Relaxed point defects in TeCd3Se2 (I-4m2)

Each is one defect in a periodic cell, named by the atoms that it adds and removes. Nearby atoms may have rearranged, and its site needn't be the most stable one. Unless it was free, the lattice is the bulk crystal's, which may come from another functional.

One Se vacancy (Cd27Se17Te9, charge +2), relaxed in r2SCAN+rVV10:
53
Lattice="-6.6355 -6.6355 -9.3092 -6.6355 6.6355 -9.3092 6.6355 -6.6355 -9.3092" pbc="T T T"
Se -8.821 -4.385 -24.739
Se -4.455 -4.385 -24.737
Cd -3.904 -6.638 -23.632
Cd -2.17 -8.908 -20.354
Cd -2.169 -4.365 -20.355
Cd -6.639 -3.777 -19.93
Te -4.369 -8.792 -18.617
Te 0.001 -8.844 -18.61
Te -4.367 -4.484 -18.616
Te 0 -4.428 -18.61
Te -8.835 0.001 -18.591
Te -4.437 -0.001 -18.595
Cd -0.002 -11.078 -16.969
Cd 0.001 -2.196 -16.969
Cd -0.001 -6.637 -16.922
Cd -4.41 -2.251 -16.932
Cd -8.859 -2.247 -16.928
Cd -4.476 -6.64 -16.845
Se -2.218 -6.636 -15.455
Se 2.215 -6.637 -15.454
Se -6.634 -2.202 -15.451
Se -6.637 2.203 -15.453
Se -2.184 -2.254 -15.431
Se 2.183 -2.255 -15.428
Cd -2.737 -0.002 -14.326
Cd -2.285 -8.81 -13.968
Cd 2.279 -8.811 -13.966
Cd -2.283 -4.465 -13.967
Cd 2.281 -4.466 -13.965
Cd -6.635 -4.392 -13.977
Cd -6.635 0.001 -13.976
Se -0.004 -8.779 -12.59
Se -0.001 -4.496 -12.59
Se -4.448 -8.818 -12.488
Se -4.445 -4.45 -12.487
Se -8.799 0 -12.429
Se -4.473 0.002 -12.427
Cd -4.41 -6.636 -10.996
Cd -0.002 -6.638 -11.023
Cd 4.409 -6.637 -10.997
Cd -4.468 -2.271 -11.045
Cd -4.468 2.273 -11.045
Cd -0.004 -2.859 -10.624
Te -2.272 -2.154 -9.304
Te -2.273 2.157 -9.303
Cd -2.228 -4.387 -7.62
Cd 2.224 -4.39 -7.623
Cd -2.164 0.001 -7.535
Se -0.002 0.001 -6.062
Cd -0.001 -2.245 -4.671
Se -2.191 -2.185 -3.18
Se -2.19 2.184 -3.179
Te -0.001 0 -0.013

One Se vacancy (Cd27Se17Te9, charge -2), relaxed in r2SCAN+rVV10:
53
Lattice="-6.6355 -6.6355 -9.3092 -6.6355 6.6355 -9.3092 6.6355 -6.6355 -9.3092" pbc="T T T"
Se -8.859 -4.41 -24.739
Se -4.445 -4.686 -24.542
Cd -4.852 -7.009 -22.777
Cd -6.983 -4.76 -20.89
Cd -2.193 -8.835 -20.27
Cd -2.34 -4.447 -20.302
Te -4.699 -4.365 -18.793
Te -8.818 -4.415 -18.618
Te -0.094 -4.373 -18.59
Te -8.847 0.012 -18.578
Te -4.427 -0.015 -18.579
Te -0.002 -0.007 -18.598
Cd -4.432 -6.55 -17.06
Cd -0.003 -6.636 -16.934
Cd -4.317 -2.264 -16.886
Cd -8.828 -2.231 -16.897
Cd 0.054 -11.089 -16.816
Cd -0.065 -2.189 -16.803
Se -2.256 -6.538 -15.479
Se -6.588 -2.207 -15.414
Se 2.224 -2.236 -15.434
Se -6.68 2.207 -15.421
Se -2.195 -1.945 -15.218
Cd 2.148 -8.961 -13.994
Cd -2.201 -8.787 -14.036
Cd 2.196 -4.493 -14.032
Cd -6.633 -4.445 -13.975
Cd -2.154 -4.313 -13.996
Cd -6.633 0.001 -13.917
Cd -1.763 0.385 -13.43
Se -0.039 -8.819 -12.491
Se -4.403 -4.421 -12.497
Se 0.034 -4.446 -12.49
Se -8.891 -0.013 -12.489
Se -4.378 0.014 -12.485
Cd 0.346 -1.856 -11.621
Cd -4.412 -6.641 -11.018
Cd -0.002 -6.634 -11.028
Cd 4.41 -6.638 -11.019
Cd -4.301 -2.193 -10.994
Cd -4.45 2.196 -10.957
Te -1.938 -2.268 -9.493
Te -6.549 -2.262 -9.282
Te 2.166 -2.219 -9.324
Cd -2.207 -0.094 -7.749
Cd -2.314 -4.37 -7.586
Cd 2.199 -4.404 -7.595
Se -4.385 -0.102 -6.17
Se -0.001 -0.002 -6.168
Cd -0.004 -2.197 -4.666
Se -2.237 -2.22 -3.191
Se 2.217 -2.223 -3.183
Se -2.219 2.218 -3.183

One Se vacancy (Cd27Se17Te9, charge -1, atomic moments summing to 0.5 μB), relaxed in r2SCAN+rVV10:
53
Lattice="-6.6355 -6.6355 -9.3092 -6.6355 6.6355 -9.3092 6.6355 -6.6355 -9.3092" pbc="T T T"
Se -4.428 -8.837 -24.693
Se -4.434 -4.652 -24.563
Cd -4.822 -6.875 -22.84
Se -2.271 -6.659 -21.797
Cd -6.884 -4.79 -20.795
Cd -2.161 -8.858 -20.285
Cd -2.322 -4.445 -20.307
Te -4.673 -4.381 -18.779
Te -8.83 -4.43 -18.659
Te -0.09 -4.376 -18.579
Te -8.848 0.004 -18.605
Te -4.423 -0.003 -18.603
Te -0.002 -0.005 -18.592
Cd -4.43 -6.57 -17.042
Cd -0.003 -6.638 -16.928
Cd -8.843 -2.227 -16.91
Cd -4.361 -2.236 -16.899
Cd 0.042 -11.095 -16.817
Cd -0.056 -2.184 -16.811
Se -2.251 -6.556 -15.47
Se -6.612 -2.211 -15.419
Se -6.657 2.211 -15.423
Se -2.209 2.189 -15.374
Se -2.206 -1.978 -15.243
Cd 2.159 -8.94 -13.988
Cd -2.209 -8.791 -14.019
Cd -6.629 -4.452 -13.978
Cd 2.204 -4.487 -14.015
Cd -2.162 -4.333 -13.989
Cd -6.631 0 -13.935
Cd -1.786 0.239 -13.499
Se -0.036 -8.87 -12.484
Se -4.405 -4.412 -12.5
Se 0.033 -4.387 -12.482
Se -4.358 0.021 -12.487
Cd 0.238 -1.817 -11.513
Cd -4.428 -6.629 -11.025
Cd 0 -6.63 -11.044
Cd 4.425 -6.648 -11.026
Cd -4.319 -2.194 -10.998
Cd -4.484 2.216 -10.977
Te -1.964 -2.254 -9.477
Te 2.176 -2.211 -9.363
Te -6.553 -2.263 -9.271
Cd -2.208 -0.078 -7.73
Cd -2.272 -4.399 -7.595
Cd 2.213 -4.408 -7.603
Se -4.39 -0.082 -6.161
Se -0.001 -0.002 -6.176
Cd -0.009 -2.19 -4.668
Se -2.234 -2.228 -3.192
Se 2.207 -2.21 -3.186
Se -2.21 2.206 -3.187

One Te vacancy (Cd27Se18Te8, charge +2), relaxed in r2SCAN+rVV10:
53
Lattice="-6.6355 -6.6355 -9.3092 -6.6355 6.6355 -9.3092 6.6355 -6.6355 -9.3092" pbc="T T T"
Se -4.375 -8.815 -24.705
Se -4.381 -4.459 -24.71
Cd -4.443 -6.637 -23.195
Cd -2.267 -8.82 -20.316
Cd -2.263 -4.453 -20.316
Cd -6.635 -4.4 -20.339
Te -4.445 -8.82 -18.612
Te -4.442 -4.45 -18.615
Te -8.913 -0.002 -18.575
Te -4.364 0.001 -18.575
Cd 0.001 -6.634 -16.964
Cd -4.404 -6.635 -16.9
Cd -8.823 -2.267 -16.936
Cd -4.445 -2.265 -16.938
Cd -0.003 -10.657 -16.574
Cd 0.004 -2.611 -16.574
Se -6.635 -6.635 -15.455
Se -2.189 -6.633 -15.427
Se 2.191 -6.636 -15.427
Se -6.634 -2.191 -15.444
Se -2.255 -2.175 -15.401
Se -6.64 2.19 -15.445
Se -2.26 2.181 -15.398
Cd -6.637 -4.427 -14.051
Cd 2.209 -8.851 -13.968
Cd -2.21 -8.846 -13.967
Cd -2.211 -4.42 -13.968
Cd 2.21 -4.426 -13.964
Cd -6.636 -0.001 -13.974
Cd -2.194 0.001 -13.888
Se 0 -8.821 -12.482
Se -0.001 -4.45 -12.481
Se -8.815 -4.372 -12.516
Se -4.457 -4.37 -12.519
Se -8.83 0 -12.488
Se -4.441 0 -12.489
Se -0.001 0 -12.446
Cd -4.026 -6.636 -11.372
Cd 4.021 -6.638 -11.37
Cd -0.003 -6.637 -10.956
Cd -4.37 -2.184 -11.007
Cd 0 -2.238 -11.029
Cd -4.369 2.183 -11.009
Te -6.636 -2.262 -9.355
Te -6.633 2.266 -9.355
Te -2.192 -2.185 -9.304
Te -2.191 2.184 -9.305
Cd -2.193 -4.373 -7.631
Cd 2.186 -4.372 -7.627
Cd -2.229 -0.001 -7.589
Cd -0.001 -2.21 -4.745
Se -2.179 -2.266 -3.211
Se 2.178 -2.265 -3.211

One Te vacancy (Cd27Se18Te8, charge -2), relaxed in r2SCAN+rVV10:
53
Lattice="-6.6355 -6.6355 -9.3092 -6.6355 6.6355 -9.3092 6.6355 -6.6355 -9.3092" pbc="T T T"
Se -4.396 -8.823 -24.732
Se -4.391 -4.44 -24.733
Cd -4.311 -6.632 -23.241
Cd -6.64 -4.429 -20.359
Cd -2.079 -8.916 -20.251
Cd -2.082 -4.359 -20.246
Te -4.418 -4.417 -18.63
Te 0.002 -9.166 -18.374
Te -0.002 -4.099 -18.37
Cd -0.002 -6.634 -17.035
Cd -8.889 -2.107 -17.001
Cd -4.383 -2.107 -17.003
Cd 0.007 -11.897 -16.901
Cd -4.431 -6.64 -16.92
Cd 0.004 -1.354 -16.895
Se -6.636 -2.148 -15.538
Se -6.634 2.15 -15.538
Se -2.197 -6.637 -15.449
Se 2.195 -6.634 -15.45
Se -2.237 -2.19 -15.43
Se -2.237 2.186 -15.426
Cd -2.242 -8.871 -13.977
Cd 2.236 -8.861 -13.971
Cd -2.237 -4.408 -13.976
Cd 2.239 -4.408 -13.973
Cd -6.634 -4.341 -14
Cd -6.639 0 -13.963
Cd -2.326 -0.004 -13.932
Se -0.004 -8.823 -12.49
Se -8.822 -4.443 -12.485
Se -4.444 -4.442 -12.486
Se 0 -4.446 -12.49
Se 0 0.001 -12.538
Se -8.771 0 -12.359
Se -4.503 0 -12.363
Cd -5.25 -6.642 -10.965
Cd 5.265 -6.641 -10.968
Cd 0.002 -2.206 -11.049
Cd -0.001 -6.637 -10.92
Cd -4.557 -2.279 -10.945
Cd -4.566 2.276 -10.943
Te -2.514 -6.633 -9.533
Te 2.514 -6.638 -9.536
Te -2.225 -2.218 -9.325
Te 2.224 -2.227 -9.323
Te -2.23 2.225 -9.326
Cd -2.25 -4.525 -7.692
Cd 2.255 -4.536 -7.691
Cd -2.207 0.003 -7.613
Se -0.002 0 -6.105
Cd -0.004 -2.296 -4.69
Se -2.192 -2.195 -3.173
Se 2.187 -2.197 -3.179

One Te vacancy (Cd27Se18Te8, charge -1, atomic moments summing to 0.5 μB), relaxed in r2SCAN+rVV10:
53
Lattice="-6.6355 -6.6355 -9.3092 -6.6355 6.6355 -9.3092 6.6355 -6.6355 -9.3092" pbc="T T T"
Se -4.431 -8.792 -24.751
Se -4.429 -4.474 -24.752
Cd -4.318 -6.634 -23.206
Cd -2.091 -8.913 -20.256
Cd -6.638 -4.43 -20.342
Cd -2.092 -4.36 -20.253
Te -4.408 -4.412 -18.63
Te 0.002 -9.139 -18.391
Te -0.003 -4.126 -18.386
Cd 0 -11.8 -16.98
Cd 0 -6.635 -16.99
Cd -8.891 -2.12 -16.996
Cd -4.382 -2.122 -16.997
Cd 0.002 -1.46 -16.984
Cd -4.435 -6.64 -16.931
Se -6.636 -2.148 -15.537
Se -6.636 2.148 -15.537
Se -2.21 -6.635 -15.441
Se 2.21 -6.634 -15.441
Se -2.203 -2.158 -15.445
Se -2.206 2.159 -15.441
Cd -2.235 -8.867 -13.977
Cd 2.234 -8.866 -13.976
Cd -2.233 -4.405 -13.979
Cd 2.234 -4.405 -13.977
Cd -6.635 -4.346 -14.027
Cd -6.637 -0.001 -13.967
Cd -2.318 -0.001 -13.897
Se -0.001 -8.836 -12.494
Se -8.801 -4.461 -12.473
Se -4.468 -4.461 -12.473
Se 0 -4.435 -12.494
Se -0.001 0.001 -12.517
Se -8.767 0.001 -12.364
Se -4.505 0 -12.366
Cd 0 -6.637 -10.956
Cd 0.001 -2.206 -11.034
Cd -5.15 -6.639 -10.9
Cd 5.154 -6.637 -10.895
Cd -4.543 -2.277 -10.948
Cd -4.551 2.275 -10.947
Te -2.483 -6.635 -9.515
Te 2.483 -6.637 -9.514
Te -2.229 -2.225 -9.323
Te 2.229 -2.23 -9.321
Te -2.233 2.227 -9.324
Cd -2.253 -4.516 -7.689
Cd 2.254 -4.52 -7.686
Cd -2.202 0.001 -7.624
Se -0.001 0 -6.117
Cd -0.003 -2.292 -4.716
Se -2.168 -2.175 -3.161
Se 2.165 -2.177 -3.165

One interstitial Se atom (Cd27Se19Te9, charge -2), relaxed in r2SCAN+rVV10:
55
Lattice="-6.6355 -6.6355 -9.3092 -6.6355 6.6355 -9.3092 6.6355 -6.6355 -9.3092" pbc="T T T"
Se -4.423 -4.431 -24.737
Cd -4.423 -6.634 -23.249
Cd -6.693 -4.436 -20.42
Cd -2.146 -4.432 -20.42
Cd -2.228 -8.868 -20.325
Te -4.421 -4.457 -18.945
Te -4.425 -8.819 -18.585
Te -0.027 -8.828 -18.601
Te 0.003 -4.414 -18.605
Te -4.421 -0.077 -18.592
Te -8.82 -0.026 -18.595
Te -0.023 -0.022 -18.597
Cd -0.001 -11.059 -16.937
Cd -4.42 -6.567 -16.915
Cd 0.068 -6.637 -16.904
Cd -4.426 -2.339 -16.926
Cd -8.909 -2.213 -16.891
Cd 0.06 -2.199 -16.884
Se -6.621 2.195 -15.456
Se -2.221 2.193 -15.46
Se -2.023 -6.799 -15.425
Se 2.214 -6.631 -15.374
Se -4.423 -4.453 -15.439
Se 2.213 -2.23 -15.365
Se -6.81 -2.087 -15.422
Se -2.041 -2.088 -15.421
Cd -2.193 -8.905 -13.982
Cd -6.643 0.016 -13.978
Cd -2.2 0.018 -13.979
Cd 2.217 -8.862 -13.947
Cd -2.31 -4.45 -13.932
Cd -6.537 -4.448 -13.932
Cd 2.212 -4.436 -13.905
Se -0.005 -8.834 -12.496
Se -8.816 -4.437 -12.482
Se -0.031 -4.437 -12.482
Se -8.834 -0.037 -12.495
Se -4.421 0.024 -12.492
Se -0.01 -0.039 -12.495
Se -4.424 -4.43 -12.092
Cd 0.014 -6.641 -11.015
Cd 4.413 -6.638 -11.013
Cd 0.015 -2.234 -11.015
Cd -4.423 2.217 -11.006
Cd -4.421 -6.731 -10.933
Cd -4.423 -2.124 -10.941
Te -2.184 -2.201 -9.291
Te -2.208 2.209 -9.302
Cd 2.213 -4.452 -7.654
Cd -2.205 -4.43 -7.622
Cd -2.276 -0.012 -7.596
Se -0.184 -0.162 -6.118
Cd -0.009 -2.264 -4.672
Se -2.198 -2.194 -3.187
Se 2.217 -2.234 -3.191

One interstitial Se atom (Cd27Se19Te9, charge -1, atomic moments summing to 0.7 μB), relaxed in r2SCAN+rVV10:
55
Lattice="-6.6355 -6.6355 -9.3092 -6.6355 6.6355 -9.3092 6.6355 -6.6355 -9.3092" pbc="T T T"
Se -4.422 -8.84 -24.675
Se -4.423 -4.434 -24.745
Cd -4.422 -6.618 -23.245
Se -6.609 -6.622 -21.741
Se -2.235 -6.622 -21.741
Se -6.607 -2.248 -21.742
Se -2.234 -2.244 -21.744
Cd -2.223 -8.855 -20.322
Cd -6.676 -4.436 -20.272
Cd -2.165 -4.431 -20.275
Te -4.421 -4.444 -18.697
Te 0.033 -4.424 -18.559
Te -4.422 -0.032 -18.594
Cd 0.007 -11.065 -16.945
Cd 0.092 -6.703 -16.935
Cd -8.938 -2.157 -16.934
Cd 0.091 -2.148 -16.931
Cd -4.418 -6.709 -16.807
Cd -4.425 -2.175 -16.817
Se -4.422 -4.439 -15.455
Se -6.647 2.196 -15.461
Se -2.2 2.195 -15.464
Se -2.003 -6.836 -15.417
Se 2.214 -6.662 -15.368
Se -6.838 -2.041 -15.422
Se -2.01 -2.042 -15.423
Cd -6.715 -4.44 -14.073
Cd -2.132 -4.44 -14.071
Cd -2.15 -8.941 -13.932
Cd 2.215 -8.886 -13.938
Cd 2.213 -4.435 -13.944
Cd -6.69 0.057 -13.93
Cd -2.151 0.057 -13.932
Se 0.006 -4.433 -12.473
Se -4.421 0.033 -12.521
Se -4.424 -4.437 -12.38
Cd -4.421 -6.696 -11.075
Cd -4.422 -2.178 -11.076
Cd 0.009 -6.65 -11.016
Cd 4.417 -6.649 -11.014
Cd 0.01 -2.22 -11.013
Cd -4.42 2.2 -10.998
Te -6.612 -6.623 -9.354
Te -2.231 -6.626 -9.353
Te -6.613 -2.235 -9.354
Te -2.231 -2.24 -9.353
Te 2.21 -2.209 -9.278
Te -2.237 2.201 -9.249
Cd -2.217 -4.432 -7.633
Cd 2.211 -4.44 -7.617
Cd -2.299 -0.076 -7.625
Se -0.202 -0.2 -6.111
Cd -0.054 -2.301 -4.623
Se 2.215 -2.267 -3.214
Se -2.214 2.202 -3.164

One interstitial Te atom (Cd27Se18Te10, charge -2), loosely relaxed in r2SCAN+rVV10:
55
Lattice="-6.6355 -6.6355 -9.3092 -6.6355 6.6355 -9.3092 6.6355 -6.6355 -9.3092" pbc="T T T"
Se -4.429 -8.841 -24.667
Se -4.414 -4.424 -24.748
Cd -4.417 -6.61 -23.242
Cd -6.713 -4.422 -20.425
Cd -2.108 -4.424 -20.414
Cd -2.19 -8.828 -20.325
Te -4.413 -4.448 -18.999
Te -0.008 -8.824 -18.6
Te -8.85 -4.41 -18.605
Te -8.807 -0.015 -18.608
Te -4.416 -0.031 -18.614
Te -0.007 -0.031 -18.592
Cd -4.452 -6.632 -17.007
Cd -4.449 -2.273 -16.995
Cd 0.006 -11.061 -16.947
Cd 0.076 -6.653 -16.891
Cd -8.946 -2.183 -16.907
Cd 0.065 -2.2 -16.881
Se -6.623 2.191 -15.461
Se -2.205 2.191 -15.462
Se -2.007 -6.812 -15.435
Se 2.213 -6.638 -15.366
Te -4.453 -4.455 -15.384
Se -6.868 -2.052 -15.435
Se -2.019 -2.08 -15.421
Cd -2.189 -8.903 -13.995
Cd 2.212 -4.425 -13.951
Cd -6.636 0.022 -13.975
Cd -2.193 0.016 -13.986
Cd 2.225 -8.87 -13.942
Cd -6.687 -4.453 -13.875
Cd -2.243 -4.448 -13.808
Se -0.002 -8.832 -12.51
Se -8.828 -0.019 -12.497
Se -4.414 0.014 -12.498
Se -0.007 -0.02 -12.5
Se 0.021 -4.432 -12.45
Se 4.394 -4.436 -12.43
Se -4.433 -4.451 -11.995
Cd 0.012 -6.661 -11.023
Cd 4.444 -6.673 -11.005
Cd 0.015 -2.201 -11.024
Cd -4.418 2.196 -11.005
Cd -4.411 -6.783 -10.929
Cd -4.408 -2.12 -10.936
Te -2.17 -2.198 -9.304
Te 2.228 -2.24 -9.31
Te -6.612 2.213 -9.279
Cd 2.22 -4.452 -7.613
Cd -2.2 -4.423 -7.634
Cd -2.315 -0.015 -7.623
Se -0.244 -0.209 -6.145
Cd -0.002 -2.273 -4.674
Se 2.222 -2.261 -3.198
Se -2.19 -2.201 -3.193

Cd in place of one Se atom (Cd28Se17Te9, charge +4), relaxed in r2SCAN+rVV10:
54
Lattice="-6.6355 -6.6355 -9.3092 -6.6355 6.6355 -9.3092 6.6355 -6.6355 -9.3092" pbc="T T T"
Se -4.436 -4.407 -24.701
Cd -3.949 -6.633 -23.493
Cd -2.164 -8.935 -20.35
Cd -2.152 -4.336 -20.349
Cd -6.541 -3.679 -19.983
Te 0.002 -8.85 -18.6
Te -4.369 -8.767 -18.645
Te -4.355 -4.513 -18.642
Te -8.89 -4.241 -18.593
Te -4.422 -0.003 -18.619
Cd 0.046 -11.1 -16.974
Cd 0.028 -6.635 -16.952
Cd -4.317 -2.264 -16.998
Cd 0.053 -2.165 -16.976
Cd -4.438 -6.642 -16.855
Cd -8.8 -1.993 -16.723
Se -2.145 -11.01 -15.457
Se -2.18 -6.637 -15.516
Se -2.137 -2.264 -15.458
Se -6.613 -6.638 -15.423
Se -6.518 -2.219 -15.439
Se 2.205 -2.223 -15.394
Se -6.521 2.212 -15.435
Cd -2.695 -0.003 -14.425
Cd -6.733 -0.007 -14.054
Cd -2.233 -8.796 -14.033
Cd 2.338 -8.791 -13.998
Cd -2.227 -4.481 -14.033
Cd 2.339 -4.476 -13.999
Cd -6.659 -4.426 -13.991
Se 0.035 -8.755 -12.669
Se 0.038 -4.518 -12.667
Se -4.415 -8.732 -12.599
Se -4.41 -4.537 -12.599
Se -8.807 -4.457 -12.492
Se -8.746 0.001 -12.38
Se -4.42 0.003 -12.437
Cd 0.075 -6.639 -11.095
Cd -4.6 -2.48 -11.097
Cd -4.589 2.479 -11.098
Cd -4.426 -6.636 -11.004
Cd 4.424 -6.635 -11.004
Cd 0.076 -2.961 -10.669
Cd -2.587 -0.003 -10.581
Te -2.156 -6.636 -9.36
Te -6.619 -6.631 -9.342
Te -2.265 -2.397 -9.274
Te -6.622 2.221 -9.288
Cd 2.311 -4.379 -7.689
Cd -2.14 0 -7.501
Cd -2.169 -4.652 -7.406
Se -4.391 0.003 -6.199
Cd -0.026 -2.216 -4.682
Se -2.174 -2.177 -3.182

Cd in place of one Se atom (Cd28Se17Te9, charge -2), relaxed in r2SCAN+rVV10:
54
Lattice="-6.6355 -6.6355 -9.3092 -6.6355 6.6355 -9.3092 6.6355 -6.6355 -9.3092" pbc="T T T"
Cd -5.096 -6.685 -23.595
Se -2.541 -6.65 -21.959
Cd -6.625 -6.621 -21.231
Cd -2.358 -8.764 -20.376
Cd -2.399 -4.531 -20.379
Cd -6.754 -4.181 -20.353
Te -4.511 -4.325 -18.539
Te -8.875 0.008 -18.512
Te -4.438 -0.005 -18.491
Te -0.026 -0.005 -18.543
Cd -0.009 -10.933 -16.957
Cd -4.486 -6.622 -16.976
Cd -0.032 -6.645 -16.973
Cd -0.026 -2.353 -16.956
Cd -8.817 -2.2 -16.795
Cd -4.428 -2.209 -16.755
Se 2.197 -6.653 -15.503
Se -2.253 -6.617 -15.488
Se 2.189 -2.336 -15.462
Se -2.192 -10.958 -15.406
Se 2.181 -10.98 -15.425
Se -2.189 -2.266 -15.383
Se -6.649 -2.179 -15.276
Se -6.675 2.175 -15.272
Cd -1.239 0.041 -14.421
Cd 2.18 -8.798 -13.952
Cd 2.198 -4.501 -13.964
Cd -2.241 -8.765 -13.937
Cd -6.661 -4.452 -13.911
Cd -2.224 -4.475 -13.933
Cd -6.692 -0.005 -13.692
Se -4.221 0.003 -12.68
Se -0.026 -8.65 -12.505
Se -0.004 -4.581 -12.506
Se 4.373 -8.847 -12.436
Se -4.433 -4.431 -12.44
Se 4.383 -4.44 -12.439
Cd -4.352 -2.092 -11.097
Cd -4.396 2.088 -11.092
Cd -4.439 -6.637 -10.952
Cd 0.044 -2.423 -11.028
Cd -0.013 -6.615 -10.885
Cd 4.38 -6.644 -10.948
Te -6.66 -2.167 -9.46
Te -6.708 2.154 -9.458
Te -2.225 -2.3 -9.267
Te 2.208 -2.32 -9.173
Te -2.299 2.294 -9.222
Cd -2.208 -0.018 -7.685
Cd -2.215 -4.414 -7.488
Cd 2.18 -4.463 -7.425
Se -0.037 -0.002 -6.1
Cd -0.034 -2.187 -4.599
Se 2.193 -2.206 -3.127

Cd in place of one Se atom (Cd28Se17Te9, charge -4), relaxed in r2SCAN+rVV10:
54
Lattice="-6.6355 -6.6355 -9.3092 -6.6355 6.6355 -9.3092 6.6355 -6.6355 -9.3092" pbc="T T T"
Cd -6.657 -5.107 -25.383
Cd -4.029 -6.501 -22.76
Cd -6.397 -4.931 -21.124
Cd -2.116 -8.915 -20.045
Cd -2.045 -4.275 -20.007
Te -8.569 -4.491 -18.914
Te -4.566 -4.452 -18.8
Te -0.004 -13.243 -18.579
Te -0.057 -9.223 -18.135
Te 0.05 -4.076 -18.134
Cd -4.426 -6.655 -17.056
Cd -8.767 -2.401 -17.084
Cd -4.529 -2.253 -17.097
Cd -0.004 -6.655 -17.013
Cd 0.01 -1.641 -16.192
Se -2.283 -6.681 -15.472
Se -6.636 -6.628 -15.465
Se -6.64 2.22 -15.457
Se -6.633 -2.206 -15.449
Se -2.574 -2.171 -15.393
Se -10.671 -2.076 -15.353
Se -2.614 2.097 -15.366
Se -10.699 2.189 -15.417
Cd 2.284 -8.849 -14.087
Cd -2.283 -4.411 -14.075
Cd 2.241 -4.317 -14.052
Cd -2.253 -8.946 -14.047
Cd -6.637 -4.414 -13.961
Cd -6.621 0.008 -13.99
Cd 0.017 -0.124 -13.792
Cd -2.578 -0.042 -13.443
Se 0.029 -8.928 -12.665
Se -0.027 -4.41 -12.648
Se -8.83 -4.371 -12.442
Se -4.453 -4.413 -12.43
Se -4.453 4.382 -12.438
Se -4.781 -0.024 -12.063
Se -8.467 0.05 -12.067
Cd -0.219 -1.814 -11.72
Cd 0.001 -6.676 -11.316
Cd -4.444 -6.655 -10.989
Cd 4.437 -6.606 -10.994
Cd -4.608 -2.346 -10.702
Cd -4.499 2.297 -10.719
Te 1.968 -2.127 -9.582
Te -2.093 -2.175 -9.465
Te -2.12 -6.707 -9.418
Te 2.118 -6.589 -9.417
Cd -2.102 -4.407 -7.808
Cd 2.116 -4.253 -7.798
Cd -2.206 0.061 -7.755
Se -4.353 0.055 -6.17
Cd -0.004 -2.211 -4.656
Se -2.186 -2.213 -3.124

Cd in place of one Se atom (Cd28Se17Te9, charge +3, atomic moments summing to 0.5 μB), relaxed in r2SCAN+rVV10:
54
Lattice="-6.6355 -6.6355 -9.3092 -6.6355 6.6355 -9.3092 6.6355 -6.6355 -9.3092" pbc="T T T"
Se -4.408 -4.386 -24.755
Se -8.808 -4.409 -24.728
Cd -3.895 -6.632 -23.584
Cd -2.195 -8.917 -20.348
Cd -2.193 -4.355 -20.346
Cd -6.603 -3.833 -20.043
Te -0.047 -8.861 -18.575
Te -4.393 -8.819 -18.614
Te -4.391 -4.458 -18.61
Te -0.043 -4.407 -18.574
Te -4.419 -0.002 -18.618
Cd 0.011 -11.1 -16.942
Cd -4.471 -6.641 -16.888
Cd -0.004 -6.636 -16.938
Cd -4.376 -2.213 -16.932
Cd 0.016 -2.166 -16.942
Cd -8.791 -2.13 -16.875
Se -2.228 -6.638 -15.494
Se 2.191 -6.636 -15.448
Se -6.583 -2.214 -15.43
Se -2.167 -2.229 -15.419
Se 2.231 -2.244 -15.444
Se -6.585 2.212 -15.432
Cd -2.472 -0.002 -14.168
Cd -2.27 -8.808 -14.021
Cd 2.294 -8.817 -13.969
Cd -2.268 -4.469 -14.023
Cd 2.297 -4.454 -13.973
Cd -6.64 -4.421 -13.973
Cd -6.627 -0.001 -13.994
Se -0.004 -8.769 -12.629
Se -0.001 -4.51 -12.631
Se -4.429 -8.805 -12.525
Se -4.425 -4.466 -12.525
Se -8.753 0.001 -12.407
Se -4.433 0 -12.376
Cd -1.698 -0.002 -11.23
Cd 0.048 -6.64 -11.053
Cd -4.433 -6.636 -11.023
Cd 4.432 -6.637 -11.004
Cd -4.584 -2.346 -11.039
Cd -4.582 2.345 -11.041
Cd 0.027 -2.816 -10.732
Te -2.181 -6.635 -9.354
Te -6.621 -6.632 -9.324
Te -2.295 -2.197 -9.314
Te -2.292 2.198 -9.315
Cd -2.159 -4.506 -7.566
Cd 2.257 -4.427 -7.625
Cd -2.201 -0.001 -7.483
Se 0 0 -6.099
Cd -0.007 -2.218 -4.666
Se -2.186 -2.185 -3.181
Se -2.184 2.184 -3.181

Cd in place of one Se atom (Cd28Se17Te9, charge -1, atomic moments summing to 0.5 μB), relaxed in r2SCAN+rVV10:
54
Lattice="-6.6355 -6.6355 -9.3092 -6.6355 6.6355 -9.3092 6.6355 -6.6355 -9.3092" pbc="T T T"
Se -8.807 -4.407 -24.699
Cd -4.924 -6.647 -23.515
Se -2.554 -6.642 -21.951
Cd -6.571 -6.626 -21.138
Cd -2.354 -8.786 -20.397
Cd -2.36 -4.497 -20.4
Cd -6.678 -4.164 -20.104
Te -8.865 0.004 -18.556
Te -0.016 0 -18.572
Te -4.402 -4.317 -18.464
Te -4.454 0.002 -18.539
Cd -0.037 -10.93 -17.001
Cd -0.049 -6.634 -16.96
Cd -0.047 -2.346 -17.003
Cd -4.473 -6.634 -16.93
Cd -8.858 -2.199 -16.835
Cd -4.442 -2.133 -16.737
Se 2.163 -10.971 -15.47
Se 2.161 -6.638 -15.466
Se 2.161 -2.307 -15.485
Se -2.237 -6.635 -15.439
Se -2.181 -2.237 -15.39
Se -6.686 -2.186 -15.316
Se -6.685 2.185 -15.314
Cd -1.089 -0.01 -14.42
Cd -2.22 -8.829 -13.952
Cd 2.18 -8.813 -13.958
Cd 2.182 -4.46 -13.966
Cd -6.664 -4.445 -13.927
Cd -2.222 -4.448 -13.944
Cd -6.711 -0.003 -13.761
Se -4.256 -0.004 -12.732
Se -0.018 -8.772 -12.472
Se 4.376 -8.837 -12.459
Se -0.015 -4.486 -12.474
Se -4.439 -4.428 -12.465
Se 4.376 -4.439 -12.462
Cd -4.428 -2.084 -11.155
Cd -4.428 2.08 -11.159
Cd -4.435 -6.639 -10.986
Cd -0.021 -6.63 -10.964
Cd 4.392 -6.638 -10.96
Cd -0.03 -2.464 -10.793
Te -6.688 -2.144 -9.464
Te -6.692 2.142 -9.469
Te -2.345 -2.266 -9.246
Te 2.238 -2.318 -9.151
Te -2.352 2.269 -9.245
Cd -2.233 0.003 -7.636
Cd -2.224 -4.435 -7.522
Cd 2.198 -4.505 -7.423
Se -0.044 0 -6.108
Cd -0.029 -2.192 -4.617
Se 2.2 -2.21 -3.161
